Relaxed surfaces of ZrBeF6 (Pnma)

Miller indices refer to the conventional cell with roughly a = 11.0 Å, b = 5.5 Å, c = 6.6 Å. A slab's termination, or an adsorbate's site, needn't be the most stable one. Unless it was free, the lattice is the bulk crystal's, which may come from another functional.

A (011) slab (8 Be, 48 F and 8 Zr atoms), relaxed in r2SCAN with the first 32 atoms held:
64
Lattice="8.6573 0 0 0 11.2557 0 0 0 22.613" pbc="T T F"
F 3.124 6.543 9.635
F 7.452 10.341 9.635
Zr 0.999 6.318 9.657
Zr 5.327 10.566 9.657
F 5.604 5.976 9.884
F 1.275 10.908 9.884
F 1.362 8.374 9.955
F 5.69 8.509 9.955
F 7.829 7.16 10.12
F 3.5 9.723 10.12
Be 6.311 7.21 10.464
Be 1.982 9.674 10.464
F 8.405 1.532 10.593
F 4.076 4.096 10.593
F 4.626 0.915 10.867
F 0.297 4.713 10.867
F 1.391 6.543 11.746
F 5.72 10.341 11.746
F 6.27 7.16 12.02
F 1.941 9.723 12.02
Be 8.364 1.582 12.149
Be 4.035 4.046 12.149
F 6.845 1.532 12.493
F 2.517 4.096 12.493
F 0.413 0.348 12.729
F 4.656 2.746 12.658
F 0.327 2.881 12.658
F 4.742 5.28 12.729
Zr 5.019 0.69 12.956
F 2.893 0.915 12.978
F 7.222 4.713 12.978
Zr 0.69 4.938 12.956
F 4.261 5.837 7.059
F 8.59 11.047 7.059
F 1.14 6.942 7.863
F 5.469 9.942 7.863
F 8.072 2.62 7.973
F 3.743 3.008 7.973
F 1.633 1.64 8.309
Be 3.105 1.707 8.273
Be 7.434 3.92 8.273
F 5.962 3.988 8.309
F 3.854 0.492 8.499
F 8.182 5.136 8.499
Zr 8.442 0.634 8.736
Zr 4.113 4.994 8.736
F 6.398 1.03 8.865
F 2.069 4.598 8.865
F 8.276 6.657 13.748
F 3.948 10.226 13.748
Zr 6.232 6.262 13.877
Zr 1.904 10.621 13.877
F 2.164 6.12 14.114
F 6.492 10.764 14.114
Be 2.912 7.335 14.34
F 4.384 7.268 14.304
Be 7.241 9.548 14.34
F 0.055 9.616 14.304
F 6.603 8.248 14.64
F 2.274 8.636 14.64
F 4.877 1.314 14.75
F 0.548 4.314 14.75
F 1.756 0.209 15.554
F 6.084 5.419 15.554

A (011) slab with CO added as an adsorbate (8 Be, 1 C, 48 F, 1 O and 8 Zr atoms), relaxed in r2SCAN with the first 32 atoms held:
66
Lattice="8.6573 0 0 0 11.2557 0 0 0 22.613" pbc="T T F"
F 4.261 5.837 5.809
F 8.59 11.047 5.809
F 1.14 6.942 6.613
F 5.469 9.942 6.613
F 8.072 2.62 6.723
F 3.743 3.008 6.723
Be 3.105 1.707 7.023
Be 7.434 3.92 7.023
F 1.633 1.64 7.059
F 5.962 3.988 7.059
F 3.854 0.492 7.249
F 8.182 5.136 7.249
Zr 8.442 0.634 7.486
Zr 4.113 4.994 7.486
F 6.398 1.03 7.615
F 2.069 4.598 7.615
Zr 0.999 6.318 8.407
F 3.124 6.543 8.385
F 7.452 10.341 8.385
Zr 5.327 10.566 8.407
F 5.604 5.976 8.634
F 1.275 10.908 8.634
F 1.362 8.374 8.705
F 5.69 8.509 8.705
F 7.829 7.16 8.87
F 3.5 9.723 8.87
Be 6.311 7.21 9.214
Be 1.982 9.674 9.214
F 8.405 1.532 9.343
F 4.076 4.096 9.343
F 4.626 0.915 9.617
F 0.297 4.713 9.617
F 1.508 6.515 10.536
F 5.797 10.353 10.519
F 6.2 7.282 10.758
F 1.875 9.587 10.758
Be 8.355 1.607 10.902
Be 4.042 4.016 10.913
F 6.874 1.525 11.308
F 2.552 4.086 11.304
F 4.692 2.743 11.4
F 0.356 2.873 11.389
F 0.413 0.403 11.575
F 2.87 0.897 11.643
F 7.209 4.74 11.618
F 4.745 5.23 11.592
Zr 5.035 0.687 11.752
Zr 0.707 4.913 11.751
F 8.302 6.648 12.465
F 3.935 10.223 12.471
Zr 6.251 6.304 12.581
Zr 1.886 10.586 12.567
F 0.04 9.588 12.948
F 6.458 10.762 12.929
F 2.161 6.062 12.966
F 4.379 7.291 12.994
Be 2.907 7.306 13.052
F 2.259 8.601 13.353
Be 7.261 9.607 13.409
F 4.789 1.308 13.54
F 0.452 4.282 13.529
F 6.622 8.232 13.451
F 1.703 0.058 14.312
F 6.127 5.47 14.272
C 7.463 10.104 15.354
O 7.563 10.436 16.417

A (011) slab with CO added as an adsorbate (8 Be, 1 C, 48 F, 1 O and 8 Zr atoms), relaxed in r2SCAN with the first 32 atoms held:
66
Lattice="8.6573 0 0 0 11.2557 0 0 0 22.613" pbc="T T F"
F 4.261 5.837 5.809
F 8.59 11.047 5.809
F 1.14 6.942 6.613
F 5.469 9.942 6.613
F 8.072 2.62 6.723
F 3.743 3.008 6.723
Be 3.105 1.707 7.023
Be 7.434 3.92 7.023
F 1.633 1.64 7.059
F 5.962 3.988 7.059
F 3.854 0.492 7.249
F 8.182 5.136 7.249
Zr 8.442 0.634 7.486
Zr 4.113 4.994 7.486
F 6.398 1.03 7.615
F 2.069 4.598 7.615
Zr 0.999 6.318 8.407
F 3.124 6.543 8.385
F 7.452 10.341 8.385
Zr 5.327 10.566 8.407
F 5.604 5.976 8.634
F 1.275 10.908 8.634
F 1.362 8.374 8.705
F 5.69 8.509 8.705
F 7.829 7.16 8.87
F 3.5 9.723 8.87
Be 6.311 7.21 9.214
Be 1.982 9.674 9.214
F 8.405 1.532 9.343
F 4.076 4.096 9.343
F 4.626 0.915 9.617
F 0.297 4.713 9.617
F 1.52 6.507 10.535
F 5.79 10.346 10.508
F 6.197 7.281 10.757
F 1.861 9.611 10.761
Be 8.347 1.592 10.906
Be 4.044 4.011 10.912
F 6.863 1.521 11.29
F 2.551 4.071 11.295
F 4.686 2.739 11.403
F 0.356 2.856 11.394
F 0.385 0.377 11.605
F 2.863 0.889 11.631
F 7.208 4.733 11.62
F 4.744 5.227 11.598
Zr 5.024 0.679 11.744
Zr 0.712 4.9 11.747
F 8.315 6.645 12.445
F 3.934 10.213 12.462
Zr 6.26 6.302 12.576
Zr 1.885 10.594 12.595
F 6.46 10.75 12.883
F 2.183 6.03 12.957
Be 2.913 7.287 13.01
F 4.388 7.3 12.988
F 2.222 8.57 13.262
F 0.056 9.744 13.31
F 6.657 8.231 13.432
F 4.826 1.302 13.538
F 0.442 4.281 13.528
Be 7.218 9.639 13.506
F 1.995 0.144 14.303
F 6.135 5.493 14.279
C 6.951 10.119 15.444
O 6.742 10.449 16.491

A (011) slab (8 Be, 48 F and 8 Zr atoms), relaxed in r2SCAN with the first 32 atoms held:
64
Lattice="8.6573 0 0 0 11.2557 0 0 0 22.613" pbc="T T F"
F 4.261 5.837 5.809
F 8.59 11.047 5.809
F 1.14 6.942 6.613
F 5.469 9.942 6.613
F 8.072 2.62 6.723
F 3.743 3.008 6.723
Be 3.105 1.707 7.023
Be 7.434 3.92 7.023
F 1.633 1.64 7.059
F 5.962 3.988 7.059
F 3.854 0.492 7.249
F 8.182 5.136 7.249
Zr 8.442 0.634 7.486
Zr 4.113 4.994 7.486
F 6.398 1.03 7.615
F 2.069 4.598 7.615
Zr 0.999 6.318 8.407
F 3.124 6.543 8.385
F 7.452 10.341 8.385
Zr 5.327 10.566 8.407
F 5.604 5.976 8.634
F 1.275 10.908 8.634
F 1.362 8.374 8.705
F 5.69 8.509 8.705
F 7.829 7.16 8.87
F 3.5 9.723 8.87
Be 6.311 7.21 9.214
Be 1.982 9.674 9.214
F 8.405 1.532 9.343
F 4.076 4.096 9.343
F 4.626 0.915 9.617
F 0.297 4.713 9.617
F 1.508 6.514 10.53
F 5.836 10.369 10.529
F 6.194 7.284 10.757
F 1.866 9.599 10.757
Be 8.357 1.605 10.906
Be 4.029 4.021 10.906
F 6.875 1.539 11.306
F 2.546 4.088 11.305
F 4.696 2.76 11.387
F 0.367 2.867 11.387
F 0.399 0.387 11.581
F 2.866 0.903 11.608
F 7.195 4.724 11.607
F 4.727 5.239 11.581
Zr 5.028 0.714 11.75
Zr 0.7 4.912 11.75
F 8.283 6.65 12.434
F 3.954 10.232 12.435
Zr 6.236 6.275 12.577
Zr 1.907 10.607 12.578
F 2.136 6.07 12.966
F 6.464 10.811 12.967
F 4.373 7.249 13.053
Be 2.9 7.301 13.084
F 0.044 9.634 13.055
Be 7.228 9.581 13.086
F 6.597 8.266 13.33
F 2.268 8.615 13.329
F 4.757 1.34 13.522
F 0.426 4.288 13.522
F 1.855 0.145 14.283
F 6.178 5.476 14.28
